Relaxed surfaces of TiP2O7 (Pa-3)

Miller indices refer to the conventional cell with roughly a = 8.0 Å. A slab's termination, or an adsorbate's site, needn't be the most stable one. Unless it was free, the lattice is the bulk crystal's, which may come from another functional.

A (210) slab (56 O, 16 P and 8 Ti atoms), relaxed in r2SCAN+U with the first 36 atoms held:
80
Lattice="8.1455 0 0 0 18.2139 0 0 0 21.9855" pbc="T T F"
O 3.374 0.057 8.274
O 2.338 2.558 8.335
P 0.91 3.042 8.329
O 0.699 9.164 8.274
O 1.735 11.665 8.335
P 3.163 12.149 8.329
O 4.547 5.885 8.505
P 0.91 7.692 8.523
O 4.771 8.625 8.544
O 7.671 14.992 8.505
P 3.163 16.799 8.523
O 7.447 17.732 8.544
O 2.338 7.398 8.907
O 1.735 16.505 8.907
O 0.475 3.492 9.701
O 0 7.286 9.744
Ti 4.073 7.286 9.744
O 3.598 12.599 9.701
Ti 0 16.392 9.744
O 4.073 16.392 9.744
O 4.547 1.972 9.787
O 7.671 11.079 9.787
O 5.808 7.173 10.581
O 6.41 16.28 10.581
O 3.374 5.946 10.944
O 0.699 15.053 10.944
P 7.236 6.879 10.965
O 3.598 8.686 10.983
P 4.982 15.986 10.965
O 0.475 17.793 10.983
P 4.982 2.422 11.159
O 6.41 2.906 11.153
O 7.447 5.407 11.214
P 7.236 11.529 11.159
O 5.808 12.013 11.153
O 4.771 14.514 11.214
O 4.445 5.746 5.913
O 7.703 0.31 6.13
O 4.435 9.392 6.088
O 0.42 14.511 6.144
Ti 4.351 14.57 6.458
O 6.045 14.418 6.697
P 4.516 5.122 7.214
P 7.655 14.154 7.234
O 0.611 4.046 7.309
O 3.414 13.265 7.27
O 3.679 16.01 7.275
O 4.611 3.637 7.396
O 0.414 6.931 7.368
P 4.928 9.657 7.428
P 7.284 0.635 7.49
O 6.421 10.163 7.495
O 7.544 12.643 7.53
O 5.788 1.158 7.562
Ti 8.037 10.838 8.032
O 4.178 11.034 7.998
Ti 4.133 1.838 8.098
O 8.141 1.748 8.226
O 4.068 3.716 11.264
Ti 0.06 3.625 11.39
O 0.104 12.645 11.49
Ti 3.964 12.841 11.456
O 1.716 4.304 11.924
P 3.211 4.83 11.998
O 3.47 11.036 11.96
O 2.349 13.516 11.993
O 0.536 1.826 12.093
P 0.856 14.021 12.061
O 4.487 16.746 12.12
O 4.685 1.417 12.178
O 7.75 7.669 12.213
O 7.486 10.413 12.218
P 0.423 0.342 12.273
P 3.581 9.523 12.254
O 1.969 9.259 12.79
Ti 0.276 9.108 13.032
O 4.489 9.166 13.345
O 3.627 5.156 13.358
O 0.362 14.285 13.4
O 0.322 17.933 13.573

A (210) slab with H2O added as an adsorbate (2 H, 57 O, 16 P and 8 Ti atoms), relaxed in r2SCAN+U with the first 22 atoms held:
83
Lattice="8.1455 0 0 0 18.2139 0 0 0 21.9855" pbc="T T F"
O 4.445 5.746 5.913
O 7.703 0.31 6.13
O 4.435 9.392 6.088
O 0.42 14.511 6.144
Ti 4.351 14.57 6.458
O 6.045 14.418 6.697
P 4.516 5.122 7.214
P 7.655 14.154 7.234
O 0.611 4.046 7.309
O 3.414 13.265 7.27
O 3.679 16.01 7.275
O 4.611 3.637 7.396
O 0.414 6.931 7.368
P 4.928 9.657 7.428
P 7.284 0.635 7.49
O 6.421 10.163 7.495
O 7.544 12.643 7.53
O 5.788 1.158 7.562
Ti 8.037 10.838 8.032
O 4.178 11.034 7.998
Ti 4.133 1.838 8.098
O 8.141 1.748 8.226
O 2.362 2.178 7.666
O 0.917 9.303 8.041
P 1.05 2.909 8.084
O 1.717 11.682 8.083
P 3.124 12.095 8.271
P 0.947 7.788 8.406
O 4.595 5.867 8.492
O 7.682 14.937 8.531
O 7.288 17.657 8.479
O 4.78 8.656 8.561
P 3.176 16.767 8.634
O 3.697 18.179 8.553
O 1.71 16.663 8.838
O 2.355 7.489 8.982
O 1.285 3.291 9.598
O 3.977 15.873 9.641
Ti 4.065 7.301 9.737
O 3.392 12.669 9.656
O 4.487 2.446 9.8
O 0.037 7.858 9.771
O 7.59 10.887 9.84
Ti 7.929 16.511 9.81
O 6.662 3.655 10.473
O 5.935 6.975 10.487
O 6.288 15.972 10.532
O 3.51 5.836 10.824
P 7.388 7.031 10.835
P 5.457 2.872 10.928
O 0.004 13.006 10.887
O 3.751 8.745 11.035
P 7.192 11.796 11.018
O 5.752 12.19 11
O 0.807 15.334 11.034
P 4.839 15.969 11.038
O 7.872 18.144 10.956
Ti 0.481 3.803 11.121
O 8.105 5.728 11.109
Ti 3.867 12.842 11.429
O 5.916 1.554 11.609
O 4.604 14.51 11.572
O 0.152 2.205 11.93
O 4.574 3.728 11.902
O 2.199 13.415 11.92
P 0.757 14.079 11.903
O 4.379 17.061 11.876
O 2.099 4.205 12.039
P 7.412 0.893 12.067
P 3.456 4.956 12.086
O 7.52 7.932 12.122
O 3.701 11.011 12.215
P 3.379 9.53 12.268
O 7.513 10.988 12.304
O 1.843 9.39 12.488
Ti 0.077 9.397 12.932
O 0.111 14.081 13.205
O 3.774 5.69 13.316
O 7.284 0.397 13.421
H 4.058 7.924 13.526
O 4.095 8.904 13.512
O 7.998 9.31 14.675
H 7.895 8.657 15.374

A (210) slab with NH3 added as an adsorbate (3 H, 1 N, 56 O, 16 P and 8 Ti atoms), relaxed in r2SCAN+U with the first 22 atoms held:
84
Lattice="8.1455 0 0 0 18.2139 0 0 0 21.9855" pbc="T T F"
O 4.445 5.746 5.913
O 7.703 0.31 6.13
O 4.435 9.392 6.088
O 0.42 14.511 6.144
Ti 4.351 14.57 6.458
O 6.045 14.418 6.697
P 4.516 5.122 7.214
P 7.655 14.154 7.234
O 0.611 4.046 7.309
O 3.414 13.265 7.27
O 3.679 16.01 7.275
O 4.611 3.637 7.396
O 0.414 6.931 7.368
P 4.928 9.657 7.428
P 7.284 0.635 7.49
O 6.421 10.163 7.495
O 7.544 12.643 7.53
O 5.788 1.158 7.562
Ti 8.037 10.838 8.032
O 4.178 11.034 7.998
Ti 4.133 1.838 8.098
O 8.141 1.748 8.226
O 2.364 2.166 7.622
O 0.938 9.312 8.016
P 1.06 2.898 8.063
O 1.728 11.713 8.213
P 3.149 12.112 8.298
P 0.962 7.795 8.398
O 4.562 5.861 8.502
O 7.678 14.933 8.533
O 7.287 17.656 8.471
O 4.77 8.66 8.568
P 3.176 16.767 8.632
O 3.691 18.18 8.552
O 1.71 16.655 8.834
O 2.357 7.488 9.005
O 1.321 3.26 9.576
O 3.526 12.737 9.636
O 3.974 15.88 9.647
O 4.494 2.42 9.794
Ti 4.075 7.293 9.774
O 0.043 7.891 9.756
O 7.545 10.907 9.831
Ti 7.943 16.532 9.803
O 6.679 3.625 10.44
O 5.962 7.001 10.486
O 6.287 16.054 10.52
P 7.42 7.026 10.809
P 5.481 2.841 10.909
O 3.576 5.867 10.924
O 0.054 13.007 10.876
O 7.935 18.155 10.931
O 8.13 5.711 11.025
P 4.846 16.015 11.037
Ti 0.5 3.786 11.083
O 3.76 8.755 11.086
P 7.255 11.79 11.058
O 0.774 15.363 11.055
O 5.814 12.162 11.199
Ti 3.904 12.904 11.419
O 5.948 1.518 11.576
O 4.677 14.554 11.582
O 0.168 2.204 11.933
O 4.603 3.682 11.886
O 2.245 13.513 11.895
P 0.776 14.097 11.9
O 4.353 17.095 11.87
P 7.446 0.884 12.048
O 2.114 4.169 11.969
P 3.478 4.896 12.13
O 7.608 7.88 12.125
O 3.531 11.098 12.069
P 3.429 9.594 12.284
O 7.72 10.956 12.288
O 1.994 9.304 12.79
Ti 0.146 9.333 12.956
O 0.139 14.043 13.208
O 7.31 0.361 13.392
O 3.753 5.481 13.434
O 4.444 9.16 13.405
H 4.292 9.552 14.272
N 7.82 9.242 14.745
H 7.521 8.39 15.205
H 7.902 10.008 15.403
